Relaxed crystal structures

CaLaFeSbO6 (P21), relaxed in r2SCAN+U:
{"group": "P2_1", "cell": {"a": 5.604, "b": 5.785, "c": 7.808, "beta": 90.69}, "sites": [["Ca", "2a", 0.7366, 0.053, 0.0024], ["La", "2a", 0.7624, 0.9497, 0.5009], ["Fe", "2a", 0.2518, -0.0016, 0.7602], ["Sb", "2a", 0.2483, -0.001, 0.2411], ["O", "2a", 0.8554, 0.4567, 0.9971], ["O", "2a", 0.6651, 0.5207, 0.5042], ["O", "2a", 0.4608, 0.314, 0.7943], ["O", "2a", 0.0357, 0.6909, 0.7021], ["O", "2a", 0.4278, 0.2895, 0.2016], ["O", "2a", 0.0558, 0.7197, 0.3018]]}
